Relaxed point defects in Zn8Mg29O40Sc2 (Pmm2)

Each is one defect in a periodic cell, named by the atoms that it adds and removes. Nearby atoms may have rearranged, and its site needn't be the most stable one. Unless it was free, the lattice is the bulk crystal's, which may come from another functional.

One O vacancy (Mg145O199Sc10Zn40), relaxed in r2SCAN:
394
Lattice="-4.2268 -8.4156 0 -16.9071 -12.6234 0 0 0 -42.5481" pbc="T T T"
Mg -19.021 -18.935 -42.536
Mg -14.794 -14.727 -42.536
Mg -10.567 -10.519 -42.536
Mg -6.34 -6.312 -42.536
Mg -2.113 -2.104 -42.536
O -19.021 -18.935 -40.437
O -16.907 -16.831 -40.441
Mg -16.907 -14.727 -40.428
O -14.794 -14.727 -40.437
Mg -14.794 -12.623 -40.428
O -12.68 -12.623 -40.441
Mg -10.567 -12.623 -40.428
Mg -12.68 -10.519 -40.428
O -10.567 -10.519 -40.437
Mg -8.454 -10.519 -40.428
Mg -10.567 -8.416 -40.428
O -8.454 -8.416 -40.441
Mg -6.34 -8.416 -40.428
Mg -8.454 -6.312 -40.428
O -6.34 -6.312 -40.437
Mg -4.227 -6.312 -40.428
O -4.227 -4.208 -40.441
Mg -2.113 -4.208 -40.428
O -2.113 -2.104 -40.437
O 0 0 -40.441
Mg -19.021 -18.935 -38.316
Zn -16.907 -16.831 -38.314
O -16.907 -14.727 -38.326
Mg -14.794 -14.727 -38.316
O -14.794 -12.623 -38.326
Zn -12.68 -12.623 -38.314
O -10.567 -12.623 -38.326
O -12.68 -10.519 -38.326
Mg -10.567 -10.519 -38.316
O -8.454 -10.519 -38.326
O -10.567 -8.416 -38.326
Zn -8.454 -8.416 -38.314
O -6.34 -8.416 -38.326
O -8.454 -6.312 -38.326
Mg -6.34 -6.312 -38.316
O -4.227 -6.312 -38.326
Zn -4.227 -4.208 -38.314
O -2.113 -4.208 -38.326
Mg -2.113 -2.104 -38.316
Zn 0 0 -38.314
O -19.02 -18.935 -36.214
O -16.907 -16.831 -36.215
Mg -16.907 -14.727 -36.204
O -14.794 -14.727 -36.214
Mg -14.794 -12.623 -36.204
O -12.68 -12.623 -36.215
Mg -10.567 -12.623 -36.204
Mg -12.68 -10.519 -36.204
O -10.567 -10.519 -36.214
Mg -8.454 -10.519 -36.204
Mg -10.567 -8.416 -36.204
O -8.454 -8.416 -36.215
Mg -6.34 -8.416 -36.204
Mg -8.454 -6.312 -36.204
O -6.34 -6.312 -36.214
Mg -4.227 -6.312 -36.204
O -4.227 -4.208 -36.215
Mg -2.113 -4.208 -36.204
O -2.113 -2.104 -36.214
O 0 0 -36.215
Mg -19.02 -18.935 -34.092
Zn -16.907 -16.831 -34.089
O -16.907 -14.727 -34.102
Mg -14.794 -14.727 -34.092
O -14.794 -12.623 -34.102
Zn -12.68 -12.623 -34.089
O -10.567 -12.623 -34.102
O -12.68 -10.519 -34.102
Mg -10.567 -10.519 -34.092
O -8.454 -10.519 -34.102
O -10.567 -8.416 -34.102
Zn -8.454 -8.416 -34.089
O -6.34 -8.416 -34.102
O -8.454 -6.312 -34.102
Mg -6.34 -6.312 -34.092
O -4.227 -6.312 -34.102
Zn -4.227 -4.208 -34.089
O -2.113 -4.208 -34.102
Mg -2.113 -2.104 -34.092
Zn 0 0 -34.089
O -19.02 -18.935 -31.989
O -16.907 -16.831 -31.99
Mg -16.907 -14.727 -31.98
O -14.794 -14.727 -31.989
Mg -14.794 -12.623 -31.98
O -12.68 -12.623 -31.99
Mg -10.567 -12.623 -31.98
Mg -12.68 -10.519 -31.98
O -10.567 -10.519 -31.989
Mg -8.454 -10.519 -31.98
Mg -10.567 -8.416 -31.98
O -8.454 -8.416 -31.99
Mg -6.34 -8.416 -31.98
Mg -8.454 -6.312 -31.98
O -6.34 -6.312 -31.989
Mg -4.227 -6.312 -31.98
O -4.227 -4.208 -31.99
Mg -2.113 -4.208 -31.98
O -2.113 -2.104 -31.989
O 0 0 -31.99
Mg -19.02 -18.935 -29.868
Zn -16.907 -16.831 -29.865
O -16.907 -14.727 -29.878
Mg -14.794 -14.727 -29.868
O -14.794 -12.623 -29.877
Zn -12.68 -12.623 -29.865
O -10.567 -12.623 -29.877
O -12.68 -10.519 -29.877
Mg -10.567 -10.519 -29.868
O -8.454 -10.519 -29.878
O -10.567 -8.416 -29.877
Zn -8.454 -8.416 -29.865
O -6.34 -8.416 -29.877
O -8.454 -6.312 -29.877
Mg -6.34 -6.312 -29.868
O -4.227 -6.312 -29.877
Zn -4.227 -4.208 -29.865
O -2.113 -4.208 -29.877
Mg -2.113 -2.104 -29.868
Zn 0 0 -29.865
O -19.02 -18.935 -27.765
O -16.907 -16.831 -27.765
Mg -16.907 -14.727 -27.755
O -14.794 -14.727 -27.765
Mg -14.794 -12.623 -27.755
O -12.68 -12.623 -27.765
Mg -10.567 -12.623 -27.755
Mg -12.68 -10.519 -27.755
O -10.567 -10.519 -27.765
Mg -8.454 -10.519 -27.755
Mg -10.567 -8.416 -27.755
O -8.454 -8.416 -27.765
Mg -6.34 -8.416 -27.755
Mg -8.454 -6.312 -27.755
O -6.34 -6.312 -27.765
Mg -4.227 -6.312 -27.755
O -4.227 -4.208 -27.765
Mg -2.113 -4.208 -27.755
O -2.113 -2.104 -27.765
O 0 0 -27.765
O -16.907 -14.727 -25.653
O -14.794 -12.623 -25.653
O -10.567 -12.623 -25.653
O -12.68 -10.52 -25.653
O -8.454 -10.519 -25.653
O -10.567 -8.416 -25.653
O -6.34 -8.416 -25.653
O -8.454 -6.312 -25.653
O -4.227 -6.312 -25.653
O -2.113 -4.208 -25.653
Mg -19.02 -18.935 -25.643
Zn -16.907 -16.831 -25.64
Mg -14.794 -14.727 -25.643
Zn -12.68 -12.623 -25.64
Mg -10.567 -10.519 -25.643
Zn -8.454 -8.416 -25.64
Mg -6.34 -6.312 -25.643
Zn -4.227 -4.208 -25.64
Mg -2.113 -2.104 -25.643
Zn 0 0 -25.64
O -19.02 -18.935 -23.54
O -16.907 -16.831 -23.541
Mg -16.907 -14.727 -23.531
O -14.794 -14.727 -23.54
Mg -14.794 -12.623 -23.53
O -12.68 -12.623 -23.541
Mg -10.567 -12.623 -23.53
Mg -12.68 -10.519 -23.53
O -10.567 -10.519 -23.54
Mg -8.453 -10.519 -23.531
Mg -10.567 -8.416 -23.53
O -8.454 -8.416 -23.541
Mg -6.34 -8.416 -23.53
Mg -8.454 -6.312 -23.53
O -6.34 -6.312 -23.54
Mg -4.227 -6.312 -23.53
O -4.227 -4.208 -23.541
Mg -2.113 -4.208 -23.53
O -2.113 -2.104 -23.54
O 0 0 -23.541
Mg -19.019 -18.935 -21.419
Zn -16.906 -16.831 -21.415
O -16.907 -14.728 -21.428
Mg -14.794 -14.728 -21.418
O -12.681 -14.727 -21.428
O -14.794 -12.623 -21.428
Zn -12.68 -12.623 -21.415
O -10.567 -12.623 -21.428
O -12.679 -10.519 -21.428
Mg -10.566 -10.519 -21.418
O -8.453 -10.519 -21.428
O -10.567 -8.416 -21.428
Zn -8.454 -8.415 -21.415
O -6.341 -8.416 -21.428
Mg -6.341 -6.312 -21.419
O -4.227 -6.312 -21.429
Zn -4.227 -4.207 -21.417
O -2.113 -4.208 -21.428
Mg -2.113 -2.104 -21.419
Zn 0 -0.001 -21.417
O -19.018 -18.935 -19.317
Mg -19.018 -16.83 -19.306
O -16.906 -16.831 -19.315
Mg -16.908 -14.729 -19.305
O -14.795 -14.727 -19.314
Mg -12.683 -14.728 -19.305
Mg -14.792 -12.624 -19.306
O -12.68 -12.623 -19.316
Mg -10.568 -12.623 -19.306
Mg -12.677 -10.519 -19.305
O -10.566 -10.52 -19.314
Mg -8.453 -10.518 -19.305
Mg -10.567 -8.416 -19.303
O -8.455 -8.416 -19.315
Mg -6.342 -8.417 -19.306
O -6.342 -6.312 -19.317
Mg -4.227 -6.312 -19.31
O -4.226 -4.207 -19.318
O -2.113 -2.104 -19.315
O 0 -0.001 -19.318
Mg -19.01 -18.934 -17.201
O -19.018 -16.832 -17.202
Zn -16.906 -16.827 -17.185
O -16.908 -14.726 -17.199
Mg -14.797 -14.727 -17.188
O -12.683 -14.728 -17.201
Zn -16.908 -12.633 -17.203
O -14.793 -12.621 -17.203
Zn -12.68 -12.623 -17.189
O -10.568 -12.626 -17.203
O -12.677 -10.519 -17.201
Mg -10.563 -10.52 -17.188
O -8.453 -10.521 -17.199
O -10.567 -8.416 -17.199
Zn -8.455 -8.42 -17.185
O -6.342 -8.414 -17.202
Mg -6.35 -6.313 -17.201
O -4.227 -6.312 -17.22
Zn -4.226 -4.198 -17.203
Mg -2.113 -2.104 -17.186
Mg -4.227 -6.312 -15.159
O -19.019 -18.934 -15.091
Mg -19.017 -16.83 -15.074
O -16.905 -16.831 -15.085
O -14.797 -14.722 -15.089
Mg -12.693 -14.728 -15.076
Mg -14.795 -12.621 -15.077
O -12.68 -12.623 -15.085
Mg -10.565 -12.626 -15.077
Mg -12.668 -10.519 -15.076
O -10.564 -10.525 -15.089
Mg -10.567 -8.416 -15.073
O -8.456 -8.416 -15.085
Mg -6.343 -8.417 -15.074
O -4.228 -8.402 -15.101
O -6.341 -6.312 -15.091
O -4.226 -4.221 -15.101
O -2.113 -2.104 -15.089
Mg -16.909 -14.712 -15.049
Mg -8.451 -10.535 -15.049
O -19.011 -16.845 -12.967
Zn -16.892 -16.81 -12.974
O -16.911 -14.715 -12.964
O -12.699 -14.727 -12.963
O -14.787 -12.605 -12.967
Zn -12.68 -12.623 -12.971
O -10.573 -12.641 -12.967
O -12.662 -10.52 -12.963
O -8.45 -10.532 -12.964
O -10.567 -8.416 -12.965
Zn -8.469 -8.437 -12.974
O -6.35 -8.401 -12.967
Zn -4.231 -8.158 -12.986
Zn -4.223 -4.466 -12.986
Mg -2.113 -2.104 -12.951
Mg -18.945 -18.932 -12.945
Mg -14.816 -14.711 -12.947
Mg -10.545 -10.536 -12.947
Mg -6.416 -6.315 -12.945
O -19.032 -18.934 -10.951
O -6.328 -6.312 -10.951
O -2.113 -2.104 -10.951
O -14.799 -14.723 -10.948
O -10.562 -10.524 -10.948
Mg -16.911 -14.716 -10.808
Mg -14.803 -12.622 -10.821
Mg -10.558 -12.624 -10.821
Mg -8.45 -10.53 -10.808
Mg -10.567 -8.416 -10.819
Mg -6.334 -8.419 -10.827
Mg -2.12 -4.205 -10.827
O -16.908 -16.83 -10.711
Mg -12.695 -14.729 -10.746
O -12.68 -12.623 -10.709
Mg -12.665 -10.518 -10.746
O -8.453 -8.417 -10.711
O -4.228 -8.413 -10.683
O -4.225 -4.21 -10.683
Mg -4.227 -6.312 -10.609
Sc -16.911 -16.82 -8.684
Sc -16.908 -12.662 -8.662
Sc -12.68 -12.623 -8.681
Sc -8.45 -8.427 -8.684
Sc -4.226 -4.169 -8.662
O -16.908 -14.732 -8.509
O -14.793 -12.626 -8.469
O -10.568 -12.62 -8.469
O -12.682 -10.518 -8.537
O -8.453 -10.515 -8.509
O -10.567 -8.416 -8.479
O -6.341 -8.42 -8.469
O -8.452 -6.313 -8.537
O -4.227 -6.312 -8.518
O -2.113 -4.203 -8.469
Sc -19.019 -16.832 -6.503
Mg -16.907 -14.732 -6.474
Sc -14.792 -12.623 -6.504
Sc -10.568 -12.624 -6.504
Mg -12.68 -10.518 -6.503
Mg -8.453 -10.515 -6.474
Sc -10.567 -8.416 -6.513
Sc -6.342 -8.415 -6.503
Mg -8.454 -6.313 -6.503
Mg -4.227 -6.312 -6.501
O -16.906 -16.833 -6.391
O -16.907 -12.626 -6.386
O -12.68 -12.623 -6.394
O -8.454 -8.413 -6.391
O -4.227 -4.205 -6.386
O -19.019 -18.935 -6.204
O -14.792 -14.728 -6.203
O -10.569 -10.519 -6.203
O -6.342 -6.312 -6.204
O -2.113 -2.104 -6.198
Mg -19.02 -18.935 -4.19
Mg -16.905 -16.834 -4.201
O -16.906 -14.728 -4.224
Mg -14.791 -14.728 -4.189
O -12.68 -14.726 -4.221
O -14.793 -12.624 -4.225
Mg -12.68 -12.623 -4.202
O -10.567 -12.623 -4.225
O -12.681 -10.52 -4.221
Mg -10.569 -10.519 -4.189
O -8.454 -10.518 -4.224
O -10.567 -8.416 -4.225
Mg -8.455 -8.412 -4.201
O -6.341 -8.415 -4.224
Mg -4.227 -8.414 -4.202
Mg -6.341 -6.311 -4.19
O -4.227 -6.312 -4.222
Mg -4.227 -4.21 -4.202
O -2.113 -4.208 -4.224
Mg -2.113 -2.104 -4.186
O -19.021 -18.935 -2.095
O -16.907 -16.831 -2.14
Mg -16.906 -14.728 -2.103
O -14.794 -14.727 -2.095
Mg -14.794 -12.624 -2.091
O -12.68 -12.623 -2.14
Mg -10.567 -12.623 -2.091
Mg -12.681 -10.52 -2.102
O -10.567 -10.519 -2.095
Mg -8.454 -10.519 -2.103
Mg -10.567 -8.416 -2.091
O -8.454 -8.416 -2.14
Mg -6.34 -8.415 -2.091
Mg -8.453 -6.311 -2.102
O -6.34 -6.311 -2.095
Mg -4.227 -6.312 -2.103
O -4.227 -4.207 -2.141
Mg -2.113 -4.208 -2.091
O -2.113 -2.104 -2.095
O 0 0 -2.141
Zn -16.907 -16.831 0.001
O -16.907 -14.727 -0.002
O -14.794 -12.623 0
Zn -12.68 -12.623 0.002
O -10.567 -12.623 0
O -12.68 -10.519 -0.002
O -8.453 -10.519 -0.002
O -10.567 -8.416 0
Zn -8.454 -8.416 0.001
O -6.34 -8.416 0
O -8.454 -6.312 -0.002
O -4.227 -6.312 -0.002
Zn -4.227 -4.208 0.001
O -2.113 -4.208 0
Zn 0 0 0.001
